Relaxed structures: I41/amd Sn(110) on Fm-3m TiC(100)

5 cells of Sn(110) on 7 of TiC(100), with [1-11] along [001]; the film is strained by +3.5% and −3.7% in the plane and +0.6% along its normal. The learned potential PET-MAD placed the film on the substrate, for up to three pairs of terminations. DFT then relaxed up to 6 Å on each side of the interface, with the rest of the substrate held and the rest of the film rigid, and the same atoms of each slab alone.

The interface (C42Sn30Ti42), relaxed in r2SCAN+rVV10:
114
Lattice="3.0589 3.0589 0 -12.2356 9.1767 0 0 0 38.4" pbc="T T F"
C -3.06 3.059 7.522
C -0.001 3.059 7.522
C 3.058 3.059 7.522
C -6.119 6.118 7.522
C -3.06 6.118 7.522
C -9.178 9.177 7.522
C -6.119 9.177 7.522
Ti -1.531 1.53 7.623
Ti 1.528 1.53 7.623
Ti -4.59 4.589 7.623
Ti -1.531 4.589 7.623
Ti -7.649 7.648 7.623
Ti -4.59 7.648 7.623
Ti -7.649 10.707 7.623
Ti -0.001 0.002 9.712
C -1.531 1.529 9.696
C 1.528 1.529 9.696
Ti -3.06 3.061 9.712
Ti -0.001 3.061 9.712
C -4.59 4.588 9.696
C -1.531 4.588 9.696
Ti -6.119 6.12 9.712
Ti -3.06 6.12 9.712
C -7.649 7.647 9.696
C -4.59 7.647 9.696
Ti -9.178 9.178 9.712
Ti -6.119 9.178 9.712
C -7.649 10.706 9.696
C -3.059 3.058 11.849
C 0 3.058 11.849
C 3.059 3.058 11.849
C -6.118 6.117 11.849
C -3.059 6.117 11.849
C -9.177 9.176 11.849
C -6.118 9.176 11.849
Ti -1.53 1.532 11.857
Ti 1.528 1.532 11.857
Ti -4.589 4.591 11.857
Ti -1.53 4.591 11.857
Ti -7.648 7.649 11.857
Ti -4.589 7.649 11.857
Ti -7.648 10.708 11.857
Ti -0.001 0.004 14.007
C -1.531 1.532 14.025
C 1.528 1.535 14.025
Ti -3.061 3.065 14.001
Ti 0 3.061 14.004
C -4.591 4.594 14.025
C -1.532 4.593 14.014
Ti -6.12 6.121 14.005
Ti -3.06 6.124 14.003
C -7.647 7.653 14.014
C -4.588 7.653 14.023
Ti -9.178 9.185 14.004
Ti -6.118 9.182 14.001
C -7.649 10.714 14.024
Ti -1.538 1.532 16.139
Ti -4.59 4.604 16.14
Ti -1.53 4.599 16.133
Ti -7.648 7.656 16.135
Ti -4.592 7.651 16.144
Ti -7.642 10.723 16.139
C -0.001 0.01 16.215
Ti 1.527 1.538 16.152
C -3.062 3.068 16.169
C -0.005 3.066 16.192
C -6.117 6.126 16.202
C -3.062 6.13 16.204
C -9.176 9.189 16.192
C -6.117 9.189 16.17
Ti -3.058 3.077 18.217
Ti -0.039 3.073 18.25
Ti -9.142 9.189 18.248
Ti -6.125 9.193 18.22
Ti -0.002 0.012 18.271
C -1.537 4.599 18.335
Ti -6.146 6.138 18.264
Ti -3.035 6.124 18.259
C -7.645 7.668 18.334
C 1.529 1.547 18.373
C -1.544 1.551 18.407
C -4.594 4.597 18.401
C -4.583 7.671 18.392
C -7.64 10.715 18.405
Sn -4.078 4.49 20.62
Sn 0.508 4.634 20.622
Sn -9.732 7.607 20.642
Sn -5.153 7.726 20.597
Sn -10.711 10.695 20.601
Sn -1.81 4.839 22.72
Sn -6.16 4.977 22.694
Sn -7.45 7.914 22.746
Sn -0.593 1.871 22.77
Sn -8.66 11.05 22.787
Sn -3.144 3.092 24.724
Sn -4.299 6.162 24.723
Sn -9.82 9.12 24.742
Sn -5.625 9.133 24.73
Sn 1.14 3.19 24.784
Sn -0.995 3.132 26.85
Sn -6.501 6.191 26.85
Sn -2.219 6.191 26.85
Sn -12.007 9.25 26.85
Sn -7.725 9.25 26.85
Sn -3.742 4.661 28.963
Sn 0.541 4.661 28.963
Sn -9.248 7.719 28.963
Sn -4.966 7.719 28.963
Sn -10.472 10.778 28.963
Sn -0.377 1.605 31.008
Sn -5.883 4.664 31.008
Sn -1.601 4.664 31.008
Sn -7.107 7.723 31.008
Sn -8.33 10.782 31.008

The strained slab of I41/amd Sn(110) alone (Sn30), relaxed in r2SCAN+rVV10:
30
Lattice="3.0589 3.0589 0 -12.2356 9.1767 0 0 0 24" pbc="T T F"
Sn -2.28 2.912 6.834
Sn 2.005 2.914 6.835
Sn -7.784 5.972 6.836
Sn -3.501 5.97 6.833
Sn -9.006 9.03 6.834
Sn -0.076 2.111 8.773
Sn -5.581 5.168 8.773
Sn -1.3 5.168 8.773
Sn -6.805 8.228 8.775
Sn -8.029 11.287 8.773
Sn -3.14 4.12 10.943
Sn 1.143 4.12 10.942
Sn -8.646 7.18 10.943
Sn -4.363 7.178 10.942
Sn -9.87 10.238 10.941
Sn 0.248 0.516 12.993
Sn -0.976 3.575 12.993
Sn -6.482 6.634 12.993
Sn -2.199 6.634 12.993
Sn -7.705 9.692 12.993
Sn -2.499 2.045 15.106
Sn 1.783 2.044 15.106
Sn -3.723 5.103 15.106
Sn -9.229 8.162 15.106
Sn -4.946 8.162 15.106
Sn -0.358 2.048 17.151
Sn -5.864 5.107 17.151
Sn -1.582 5.107 17.151
Sn -7.088 8.166 17.151
Sn -8.311 11.225 17.151
